Relaxed structures from a DFT study of Ti on Si's site at the intrinsic stacking fault on (111) in Si (Fd-3m)

They can include metastable forms, forms that only their symmetry keeps from distorting, and reference structures, such as a clean host or a free molecule. Many lattices were held, and may come from another functional. Learned potentials proposed many of the starting structures, and made any amorphous part.

A periodic cell with the fault and a point defect at one site (191 Si and 1 Ti atoms), relaxed in r2SCAN:
192
Lattice="11.54 -6.6626 0 0 13.3252 0 0 0 25.1684" pbc="T T T"
Si 5.766 -3.329 2.326
Si 9.617 -3.332 2.331
Si 0 0 2.334
Si 3.846 0 2.331
Si 7.693 0 2.334
Si 1.923 3.331 2.33
Si 5.775 3.334 2.326
Si 9.617 3.331 2.33
Si 0 6.657 2.326
Si 3.847 6.662 2.334
Si 7.694 6.662 2.331
Si 1.923 9.994 2.33
Si 7.688 -4.439 3.106
Si 1.924 -1.111 3.117
Si 5.769 -1.11 3.116
Si 9.617 -1.112 3.116
Si 0 2.221 3.117
Si 3.852 2.224 3.105
Si 7.695 2.221 3.116
Si 1.923 5.551 3.116
Si 5.771 5.552 3.117
Si 9.616 5.551 3.118
Si 0 8.877 3.105
Si 3.846 8.884 3.116
Si 7.684 -4.437 5.456
Si 1.924 -1.111 5.472
Si 5.769 -1.11 5.472
Si 9.617 -1.113 5.471
Si 0 2.221 5.472
Si 3.857 2.226 5.456
Si 7.695 2.221 5.471
Si 1.924 5.55 5.471
Si 5.772 5.553 5.472
Si 9.617 5.552 5.473
Si 0 8.872 5.456
Si 3.846 8.883 5.471
Si 9.603 -5.544 6.239
Si 1.938 1.118 6.238
Si 0 11.088 6.238
Si 3.847 -2.221 6.258
Si 7.692 -2.221 6.253
Si 5.772 1.112 6.253
Si 9.618 1.108 6.253
Si 0.001 4.441 6.258
Si 3.849 4.441 6.253
Si 7.695 4.441 6.258
Si 1.923 7.771 6.253
Si 5.769 7.774 6.253
Si 9.6 -5.543 8.588
Si 3.848 -2.222 8.613
Si 7.692 -2.222 8.607
Si 1.941 1.12 8.587
Si 5.772 1.111 8.607
Si 9.617 1.108 8.607
Si 0.001 4.441 8.613
Si 3.849 4.441 8.607
Si 7.694 4.441 8.613
Si 1.923 7.771 8.607
Si 5.769 7.773 8.608
Si 0.001 11.084 8.588
Si 0.001 -0.001 9.288
Si 5.771 -3.332 9.401
Si 9.614 -3.33 9.398
Si 3.85 0.002 9.398
Si 7.694 -0.001 9.395
Si 1.928 3.332 9.397
Si 5.771 3.331 9.401
Si 9.618 3.326 9.398
Si 0 6.662 9.4
Si 3.847 6.662 9.395
Si 7.691 6.665 9.398
Si 1.923 9.989 9.398
Si 5.771 -3.332 11.773
Si 9.601 -3.3 11.77
Ti 0.003 0 11.795
Si 3.883 -0.003 11.77
Si 7.694 0 11.765
Si 5.77 3.33 11.773
Si 9.598 3.302 11.77
Si 1.94 3.363 11.769
Si 0.001 6.662 11.773
Si 3.847 6.663 11.765
Si 7.66 6.66 11.77
Si 1.944 9.963 11.77
Si 9.491 -5.479 12.621
Si 3.849 -2.223 12.569
Si 7.681 -2.203 12.566
Si 5.793 1.113 12.566
Si 9.609 1.09 12.565
Si 2.054 1.185 12.621
Si 0.001 4.443 12.569
Si 7.692 4.44 12.569
Si 3.861 4.459 12.566
Si 1.933 7.752 12.566
Si 5.749 7.775 12.565
Si 0.001 10.956 12.62
Si 3.847 -2.221 14.943
Si 7.692 -2.219 14.938
Si 5.774 1.111 14.938
Si 9.617 1.107 14.937
Si 0.001 4.441 14.942
Si 3.85 4.444 14.938
Si 7.695 4.442 14.943
Si 1.925 7.769 14.938
Si 5.768 7.774 14.937
Si 9.595 -5.539 14.968
Si 1.946 1.123 14.968
Si 0.001 11.078 14.968
Si 5.771 -3.332 15.729
Si 9.615 -3.32 15.742
Si 0.001 0 15.711
Si 3.859 -0.003 15.742
Si 7.695 0 15.73
Si 1.927 3.343 15.742
Si 5.771 3.331 15.729
Si 9.609 3.323 15.742
Si 0.001 6.663 15.729
Si 3.848 6.662 15.73
Si 7.683 6.659 15.742
Si 1.933 9.986 15.742
Si 5.771 -3.332 18.084
Si 9.616 -3.325 18.092
Si 0 0 18.071
Si 3.852 -0.003 18.092
Si 7.693 0 18.084
Si 1.924 3.337 18.092
Si 5.769 3.331 18.084
Si 9.612 3.328 18.092
Si 0 6.663 18.084
Si 3.847 6.662 18.084
Si 7.688 6.66 18.092
Si 1.928 9.99 18.092
Si 7.693 -4.442 18.87
Si 1.922 -1.11 18.865
Si 5.774 -1.113 18.873
Si 9.617 -1.106 18.873
Si 0 2.22 18.865
Si 3.847 2.221 18.869
Si 7.69 2.218 18.873
Si 5.766 5.55 18.873
Si 1.924 5.557 18.873
Si 9.618 5.553 18.864
Si 0 8.883 18.869
Si 3.851 8.881 18.873
Si 7.693 -4.442 21.224
Si 1.922 -1.11 21.219
Si 5.772 -1.112 21.226
Si 9.616 -1.108 21.226
Si 0 2.219 21.219
Si 3.846 2.221 21.224
Si 7.691 2.22 21.226
Si 1.923 5.554 21.226
Si 5.768 5.551 21.226
Si 9.618 5.553 21.219
Si 0 8.883 21.224
Si 3.849 8.882 21.226
Si 9.618 -5.553 22.007
Si 3.846 -2.221 22.004
Si 7.695 -2.221 22.01
Si 1.923 1.11 22.006
Si 5.769 1.109 22.009
Si 9.616 1.112 22.009
Si 0 4.44 22.004
Si 3.845 4.441 22.009
Si 7.695 4.442 22.004
Si 1.923 7.774 22.009
Si 5.771 7.772 22.01
Si 0 11.105 22.006
Si 9.617 -5.553 24.361
Si 3.845 -2.22 24.358
Si 7.694 -2.221 24.363
Si 1.923 1.11 24.361
Si 5.77 1.11 24.363
Si 9.616 1.111 24.363
Si 0 4.439 24.358
Si 3.846 4.441 24.363
Si 7.695 4.443 24.358
Si 1.923 7.773 24.363
Si 5.77 7.772 24.363
Si 0 11.105 24.361
Si 5.768 -3.33 25.142
Si 9.618 -3.332 25.145
Si 0 0 25.147
Si 3.846 -0.001 25.145
Si 7.693 0 25.147
Si 1.923 3.331 25.145
Si 5.773 3.333 25.142
Si 9.617 3.332 25.145
Si 0 6.659 25.141
Si 3.847 6.662 25.147
Si 7.694 6.662 25.145
Si 1.923 9.994 25.145

A periodic cell with the fault and a point defect at one site (191 Si and 1 Ti atoms), relaxed in r2SCAN:
192
Lattice="11.54 -6.6626 0 0 13.3252 0 0 0 25.1684" pbc="T T T"
Si 5.763 -3.327 2.321
Si 9.616 -3.331 2.328
Si 0 0 2.334
Si 3.848 0 2.328
Si 7.694 0 2.332
Si 1.924 3.331 2.328
Si 5.778 3.335 2.32
Si 9.617 3.33 2.328
Si 0 6.654 2.321
Si 3.847 6.662 2.332
Si 7.693 6.663 2.328
Si 1.924 9.993 2.328
Si 7.685 -4.437 3.097
Si 1.925 -1.112 3.116
Si 5.77 -1.11 3.115
Si 9.617 -1.112 3.115
Si 0.001 2.222 3.116
Si 3.857 2.226 3.097
Si 7.695 2.221 3.115
Si 1.924 5.551 3.115
Si 5.771 5.553 3.115
Si 9.616 5.551 3.115
Si 0.001 8.872 3.097
Si 3.846 8.884 3.115
Si 7.68 -4.434 5.445
Si 3.86 2.228 5.445
Si 0 8.868 5.445
Si 1.927 -1.113 5.47
Si 5.77 -1.11 5.471
Si 9.617 -1.111 5.471
Si 0 2.225 5.47
Si 7.693 2.22 5.471
Si 9.613 5.55 5.47
Si 1.924 5.552 5.471
Si 5.77 5.552 5.471
Si 3.847 8.883 5.471
Si 9.599 -5.542 6.223
Si 1.941 1.121 6.223
Si 0 11.084 6.223
Si 3.849 -2.222 6.258
Si 7.693 -2.221 6.255
Si 5.77 1.111 6.255
Si 9.617 1.11 6.255
Si 0 4.444 6.258
Si 3.847 4.442 6.255
Si 7.692 4.44 6.258
Si 1.923 7.773 6.255
Si 5.77 7.773 6.255
Si 9.501 -5.486 8.56
Si 3.849 -2.222 8.612
Si 7.682 -2.206 8.611
Si 5.788 1.113 8.611
Si 9.611 1.093 8.611
Si 2.039 1.177 8.56
Si 0 4.444 8.612
Si 7.691 4.44 8.612
Si 3.858 4.456 8.611
Si 1.93 7.756 8.611
Si 5.752 7.777 8.611
Si 0 10.971 8.56
Si 5.771 -3.331 9.403
Si 9.602 -3.303 9.406
Ti 0.001 0 9.417
Si 3.879 -0.001 9.406
Si 7.694 0 9.404
Si 5.769 3.331 9.403
Si 9.599 3.305 9.406
Si 1.938 3.36 9.406
Si 0 6.663 9.403
Si 3.847 6.663 9.404
Si 7.662 6.661 9.406
Si 1.941 9.967 9.406
Si 5.771 -3.331 11.776
Si 9.614 -3.33 11.778
Si 3.849 0.002 11.778
Si 7.694 0 11.775
Si 1.927 3.333 11.778
Si 5.77 3.331 11.775
Si 9.617 3.328 11.778
Si 0 6.663 11.776
Si 3.847 6.663 11.775
Si 7.691 6.665 11.778
Si 1.923 9.991 11.778
Si 0 0 11.907
Si 9.596 -5.54 12.596
Si 3.847 -2.221 12.567
Si 7.692 -2.219 12.57
Si 1.944 1.122 12.597
Si 5.772 1.111 12.57
Si 9.616 1.109 12.57
Si 0 4.442 12.567
Si 3.848 4.443 12.57
Si 7.693 4.441 12.567
Si 1.924 7.771 12.57
Si 5.768 7.773 12.57
Si 0 11.081 12.597
Si 3.846 -2.22 14.942
Si 7.692 -2.219 14.942
Si 5.773 1.111 14.942
Si 9.617 1.108 14.942
Si 0 4.44 14.942
Si 3.849 4.443 14.942
Si 7.695 4.442 14.942
Si 1.924 7.771 14.943
Si 5.768 7.774 14.942
Si 9.604 -5.545 14.964
Si 1.936 1.118 14.964
Si 0 11.09 14.964
Si 5.77 -3.331 15.73
Si 9.616 -3.324 15.739
Si 0.001 0 15.726
Si 3.854 -0.002 15.739
Si 7.694 0 15.731
Si 1.926 3.339 15.739
Si 5.772 3.332 15.73
Si 9.612 3.326 15.739
Si 0.001 6.662 15.73
Si 3.847 6.663 15.731
Si 7.687 6.661 15.739
Si 1.929 9.989 15.739
Si 5.771 -3.332 18.084
Si 9.617 -3.328 18.09
Si 0 0 18.08
Si 3.85 -0.003 18.09
Si 7.694 0 18.084
Si 1.923 3.335 18.09
Si 5.77 3.331 18.084
Si 9.613 3.33 18.09
Si 0 6.663 18.084
Si 3.847 6.662 18.085
Si 7.691 6.66 18.09
Si 1.927 9.992 18.09
Si 7.694 -4.442 18.868
Si 1.923 -1.11 18.867
Si 5.773 -1.112 18.871
Si 9.617 -1.108 18.871
Si 0 2.22 18.867
Si 3.847 2.221 18.868
Si 7.691 2.219 18.871
Si 1.924 5.555 18.871
Si 5.768 5.551 18.871
Si 9.618 5.553 18.867
Si 0.001 8.883 18.868
Si 3.85 8.882 18.871
Si 7.694 -4.442 21.223
Si 1.922 -1.11 21.221
Si 5.772 -1.111 21.224
Si 9.617 -1.109 21.224
Si 0 2.219 21.221
Si 3.847 2.221 21.223
Si 7.693 2.22 21.224
Si 1.924 5.553 21.224
Si 5.769 5.551 21.224
Si 9.618 5.553 21.221
Si 0 8.883 21.223
Si 3.848 8.882 21.224
Si 9.617 -5.553 22.006
Si 3.846 -2.22 22.002
Si 7.695 -2.221 22.007
Si 1.924 1.11 22.006
Si 5.77 1.109 22.007
Si 9.617 1.111 22.007
Si 0.001 4.44 22.002
Si 3.846 4.441 22.007
Si 7.695 4.442 22.002
Si 1.924 7.774 22.007
Si 5.771 7.772 22.007
Si 0.001 11.104 22.006
Si 9.617 -5.553 24.361
Si 3.845 -2.22 24.355
Si 7.694 -2.221 24.361
Si 1.924 1.11 24.361
Si 5.771 1.11 24.361
Si 9.617 1.11 24.361
Si 0 4.439 24.355
Si 3.847 4.441 24.361
Si 7.696 4.443 24.355
Si 1.924 7.772 24.361
Si 5.77 7.773 24.361
Si 0 11.104 24.361
Si 5.767 -3.329 25.137
Si 9.618 -3.331 25.143
Si 0.001 0 25.147
Si 3.847 -0.001 25.143
Si 7.694 0 25.145
Si 1.923 3.331 25.143
Si 5.775 3.333 25.137
Si 9.617 3.331 25.143
Si 0.001 6.658 25.137
Si 3.847 6.662 25.145
Si 7.694 6.662 25.143
Si 1.924 9.994 25.143

A periodic cell with the fault and a point defect at one site (191 Si and 1 Ti atoms), relaxed in r2SCAN:
192
Lattice="11.54 -6.6626 0 0 13.3252 0 0 0 25.1684" pbc="T T T"
Si 5.769 -3.331 2.33
Si 9.609 -3.326 2.317
Si 0 0 2.333
Si 3.847 0 2.333
Si 7.692 0.001 2.33
Si 1.923 3.332 2.333
Si 5.778 3.336 2.317
Si 9.618 3.332 2.33
Si 0 6.662 2.33
Si 3.847 6.661 2.33
Si 7.694 6.664 2.33
Si 1.923 9.985 2.317
Si 7.693 -4.44 3.112
Si 11.528 -4.434 3.101
Si 5.77 -1.11 3.117
Si 9.615 -1.11 3.112
Si 3.859 2.228 3.101
Si 7.694 2.223 3.112
Si 1.924 5.553 3.117
Si 5.772 5.553 3.112
Si 9.617 5.552 3.117
Si 0.001 8.882 3.112
Si 3.846 8.882 3.112
Si 1.923 12.201 3.101
Si 7.693 -4.442 5.468
Si 11.526 -4.433 5.452
Si 5.773 -1.112 5.473
Si 9.617 -1.11 5.468
Si 3.861 2.229 5.452
Si 7.693 2.221 5.468
Si 1.924 5.555 5.473
Si 5.77 5.552 5.468
Si 9.614 5.551 5.473
Si 0 8.884 5.468
Si 3.847 8.884 5.468
Si 1.924 12.198 5.452
Si 1.924 1.111 6.153
Si 3.849 -2.222 6.255
Si 7.696 -2.222 6.258
Si 5.773 1.11 6.255
Si 9.617 1.111 6.251
Si 0 4.445 6.255
Si 3.847 4.445 6.255
Si 7.691 4.441 6.258
Si 11.538 4.44 6.254
Si 1.924 7.777 6.258
Si 5.77 7.773 6.251
Si 9.614 7.772 6.254
Si 7.695 -2.221 8.612
Si 11.518 -2.188 8.609
Si 5.81 1.115 8.609
Si 9.617 1.11 8.604
Si 7.694 4.442 8.612
Si 11.524 4.406 8.609
Si 3.87 4.474 8.609
Si 1.924 7.774 8.612
Si 5.77 7.773 8.604
Si 9.578 7.777 8.609
Si 3.864 11.069 8.609
Ti 1.924 1.11 8.672
Si 9.616 -3.33 9.408
Si 7.717 -0.003 9.401
Si 11.531 0.022 9.4
Si 5.773 3.333 9.408
Si 9.603 3.313 9.401
Si 3.856 6.685 9.4
Si 7.671 6.66 9.401
Si 1.924 9.992 9.408
Si 5.785 9.975 9.4
Si 3.984 -0.078 9.453
Si 1.924 3.489 9.453
Si 11.403 6.583 9.453
Si 5.772 -3.334 11.773
Si 9.617 -3.331 11.779
Si 3.868 -0.012 11.8
Si 7.697 0 11.773
Si 5.77 3.331 11.779
Si 9.615 3.329 11.773
Si 1.924 3.355 11.8
Si -0.001 6.666 11.773
Si 3.849 6.666 11.773
Si 7.691 6.662 11.773
Si 11.52 6.651 11.8
Si 1.924 9.994 11.779
Si 1.924 1.111 12.55
Si 7.693 -2.22 12.568
Si 11.532 -2.214 12.58
Si 5.781 1.114 12.58
Si 9.617 1.11 12.569
Si 3.855 4.449 12.58
Si 7.694 4.442 12.568
Si 11.538 4.431 12.58
Si 1.924 7.772 12.568
Si 5.77 7.773 12.569
Si 9.607 7.776 12.58
Si 3.849 11.094 12.58
Si 9.612 -5.55 14.949
Si 7.692 -2.22 14.941
Si 11.536 -2.218 14.949
Si 1.924 1.11 14.928
Si 5.775 1.113 14.949
Si 9.617 1.11 14.941
Si 3.851 4.445 14.949
Si 7.695 4.443 14.941
Si 1.924 7.771 14.941
Si 5.77 7.773 14.941
Si 0 11.099 14.949
Si 3.847 11.099 14.949
Si 5.772 -3.333 15.733
Si 9.614 -3.329 15.735
Si 0.002 0.001 15.725
Si 3.846 0.001 15.725
Si 7.696 0 15.733
Si 1.924 3.33 15.725
Si 5.774 3.334 15.735
Si 9.615 3.329 15.733
Si 0 6.665 15.733
Si 3.848 6.665 15.732
Si 7.691 6.662 15.733
Si 1.924 9.99 15.735
Si 5.771 -3.332 18.085
Si 9.616 -3.331 18.087
Si 0.001 0.001 18.079
Si 3.845 0.001 18.079
Si 7.695 -0.001 18.085
Si 1.923 3.33 18.079
Si 5.771 3.332 18.087
Si 9.616 3.33 18.085
Si 0 6.664 18.085
Si 3.847 6.664 18.085
Si 7.692 6.662 18.085
Si 1.923 9.993 18.087
Si 7.693 -4.443 18.869
Si 1.924 -1.11 18.866
Si 5.769 -1.109 18.863
Si 9.618 -1.11 18.869
Si 0.001 2.221 18.866
Si 3.846 2.221 18.866
Si 7.694 2.22 18.869
Si 1.924 5.551 18.863
Si 5.769 5.553 18.869
Si 9.618 5.553 18.863
Si -0.001 8.884 18.869
Si 3.848 8.884 18.869
Si 7.693 -4.442 21.223
Si 1.923 -1.11 21.221
Si 5.768 -1.109 21.217
Si 9.617 -1.11 21.223
Si 0 2.221 21.221
Si 3.846 2.221 21.221
Si 7.693 2.221 21.223
Si 1.923 5.551 21.217
Si 5.77 5.553 21.223
Si 9.618 5.553 21.217
Si -0.001 8.884 21.223
Si 3.847 8.884 21.223
Si 9.617 -5.552 22.005
Si 3.847 -2.22 22.005
Si 7.691 -2.219 22.002
Si 1.923 1.111 22.007
Si 5.769 1.11 22.005
Si 9.617 1.111 22.007
Si 0.001 4.442 22.005
Si 3.846 4.442 22.004
Si 7.696 4.443 22.001
Si 1.923 7.771 22.002
Si 5.77 7.773 22.007
Si 0 11.105 22.005
Si 9.617 -5.552 24.359
Si 3.847 -2.22 24.359
Si 7.69 -2.218 24.355
Si 1.923 1.111 24.362
Si 5.769 1.11 24.359
Si 9.617 1.111 24.361
Si 0 4.442 24.359
Si 3.846 4.442 24.359
Si 7.697 4.444 24.354
Si 1.923 7.769 24.354
Si 5.77 7.773 24.361
Si 0 11.105 24.359
Si 5.769 -3.33 25.144
Si 9.612 -3.329 25.134
Si 0 0 25.146
Si 3.847 0 25.146
Si 7.693 0.001 25.144
Si 1.923 3.332 25.146
Si 5.774 3.334 25.134
Si 9.617 3.332 25.144
Si 0 6.662 25.144
Si 3.847 6.662 25.143
Si 7.694 6.663 25.144
Si 1.923 9.989 25.134

A periodic cell with the fault and a point defect at one site (191 Si and 1 Ti atoms), relaxed in r2SCAN:
192
Lattice="11.54 -6.6626 0 0 13.3252 0 0 0 25.1684" pbc="T T T"
Si 5.77 -3.332 2.33
Si 9.603 -3.323 2.306
Si 3.85 -0.002 2.329
Si 7.694 0 2.331
Si 1.923 3.336 2.33
Si 5.783 3.338 2.305
Si 9.617 3.331 2.331
Si 0 6.664 2.331
Si 3.848 6.663 2.331
Si 7.693 6.663 2.33
Si 11.536 6.662 2.33
Si 1.923 9.98 2.305
Si 7.693 -4.441 3.115
Si 11.523 -4.43 3.083
Si 5.772 -1.112 3.117
Si 9.617 -1.11 3.116
Si 3.863 2.231 3.083
Si 7.694 2.221 3.116
Si 1.924 5.556 3.117
Si 5.771 5.552 3.115
Si 9.615 5.552 3.117
Si 0.001 8.884 3.116
Si 3.846 8.884 3.115
Si 1.923 12.197 3.083
Si 11.418 -4.37 5.422
Si 3.969 2.292 5.421
Si 1.922 12.075 5.421
Si 5.772 -1.112 5.472
Si 9.604 -1.095 5.473
Si 7.711 2.224 5.473
Si 11.533 2.204 5.473
Si 1.923 5.556 5.472
Si 5.783 5.567 5.473
Si 9.613 5.551 5.472
Si 3.853 8.866 5.473
Si 7.674 8.887 5.473
Ti 1.923 1.111 6.245
Si 7.694 -2.221 6.26
Si 11.526 -2.189 6.262
Si 5.803 1.107 6.262
Si 9.616 1.111 6.262
Si 7.692 4.441 6.26
Si 11.519 4.415 6.262
Si 3.861 4.474 6.262
Si 1.923 7.775 6.26
Si 5.769 7.773 6.261
Si 9.582 7.77 6.262
Si 3.866 11.077 6.262
Si 9.615 -5.549 8.617
Si 7.69 -2.219 8.615
Si 11.536 -2.22 8.618
Si 5.771 1.113 8.617
Si 9.616 1.111 8.615
Si 3.849 4.442 8.618
Si 7.695 4.443 8.615
Si 1.923 7.771 8.615
Si 5.77 7.773 8.615
Si 0.001 11.103 8.618
Si 3.844 11.102 8.617
Si 1.922 1.111 8.744
Si 9.614 -3.329 9.406
Si 3.863 -0.01 9.43
Si 7.693 0.001 9.405
Si 11.539 0.001 9.405
Si 5.772 3.333 9.406
Si 9.617 3.331 9.405
Si 1.923 3.353 9.43
Si 3.848 6.663 9.405
Si 7.693 6.664 9.405
Si 11.522 6.653 9.431
Si 1.923 9.992 9.406
Si 5.768 9.993 9.405
Si 5.771 -3.332 11.778
Si 9.617 -3.331 11.778
Si 3.857 -0.006 11.798
Si 7.694 0 11.778
Si 1.923 3.345 11.798
Si 5.769 3.332 11.778
Si 9.616 3.33 11.778
Si -0.001 6.664 11.778
Si 3.847 6.665 11.778
Si 7.692 6.663 11.778
Si 11.529 6.657 11.798
Si 1.923 9.995 11.778
Si 7.693 -2.221 12.569
Si 11.534 -2.216 12.578
Si 1.923 1.111 12.567
Si 5.776 1.113 12.577
Si 9.616 1.111 12.569
Si 3.851 4.447 12.577
Si 7.693 4.442 12.569
Si 11.538 4.435 12.577
Si 1.923 7.774 12.569
Si 5.77 7.773 12.569
Si 9.61 7.775 12.577
Si 3.848 11.098 12.577
Si 9.615 -5.55 14.947
Si 7.693 -2.22 14.941
Si 11.538 -2.219 14.947
Si 1.924 1.111 14.939
Si 5.772 1.113 14.947
Si 9.617 1.111 14.941
Si 3.849 4.444 14.947
Si 7.694 4.443 14.941
Si 1.923 7.773 14.941
Si 5.77 7.774 14.94
Si 0 11.102 14.947
Si 3.847 11.102 14.946
Si 5.771 -3.332 15.731
Si 9.615 -3.33 15.734
Si 0.001 0 15.728
Si 3.847 0.001 15.728
Si 7.695 0 15.731
Si 1.924 3.332 15.728
Si 5.772 3.333 15.733
Si 9.616 3.331 15.73
Si 0 6.664 15.731
Si 3.848 6.665 15.73
Si 7.692 6.663 15.73
Si 1.924 9.992 15.733
Si 5.771 -3.331 18.083
Si 9.617 -3.33 18.086
Si 0.002 0.001 18.081
Si 3.846 0.001 18.08
Si 7.695 0 18.083
Si 1.924 3.33 18.081
Si 5.771 3.332 18.085
Si 9.617 3.331 18.082
Si 0 6.663 18.083
Si 3.847 6.663 18.082
Si 7.693 6.663 18.082
Si 1.924 9.993 18.085
Si 7.693 -4.442 18.867
Si 1.924 -1.11 18.866
Si 5.77 -1.109 18.862
Si 9.617 -1.109 18.867
Si 0.001 2.221 18.866
Si 3.847 2.221 18.866
Si 7.695 2.221 18.867
Si 1.924 5.551 18.862
Si 5.771 5.554 18.867
Si 9.619 5.553 18.862
Si 0 8.883 18.867
Si 3.848 8.883 18.867
Si 7.693 -4.441 21.221
Si 1.924 -1.109 21.22
Si 5.768 -1.108 21.215
Si 9.617 -1.109 21.221
Si 0.001 2.221 21.221
Si 3.847 2.221 21.22
Si 7.695 2.221 21.221
Si 1.924 5.549 21.215
Si 5.771 5.553 21.22
Si 9.62 5.554 21.214
Si 0 8.883 21.221
Si 3.848 8.883 21.22
Si 9.617 -5.552 22.002
Si 3.848 -2.221 22.002
Si 7.69 -2.218 21.998
Si 1.924 1.111 22.007
Si 5.771 1.111 22.003
Si 9.618 1.111 22.006
Si 0.001 4.442 22.003
Si 3.848 4.442 22.003
Si 7.699 4.445 21.998
Si 1.924 7.768 21.998
Si 5.771 7.773 22.006
Si 0.001 11.105 22.002
Si 7.686 -2.216 24.35
Si 7.702 4.446 24.349
Si 1.924 7.765 24.35
Si 9.616 -5.551 24.356
Si 3.847 -2.221 24.356
Si 1.924 1.111 24.362
Si 5.771 1.111 24.356
Si 9.617 1.111 24.361
Si 0 4.443 24.357
Si 3.848 4.442 24.356
Si 5.77 7.773 24.36
Si 0.001 11.105 24.356
Si 5.769 -3.331 25.143
Si 9.608 -3.325 25.126
Si -0.001 0 25.143
Si 3.849 0 25.143
Si 7.693 0.001 25.144
Si 1.924 3.334 25.144
Si 5.78 3.337 25.125
Si 9.619 3.332 25.144
Si 0.001 6.662 25.144
Si 3.848 6.661 25.143
Si 7.695 6.664 25.143
Si 1.924 9.984 25.125
